Relaxed crystal structures

Ti3Ga (P63/mmc), relaxed in PBEsol:
{"group": "P6_3/mmc", "cell": {"a": 5.623, "c": 4.592}, "sites": [["Ti", "6h", 0.8299, 0.6598, 0.25], ["Ga", "2c", "1/3", "2/3", 0.25]]}
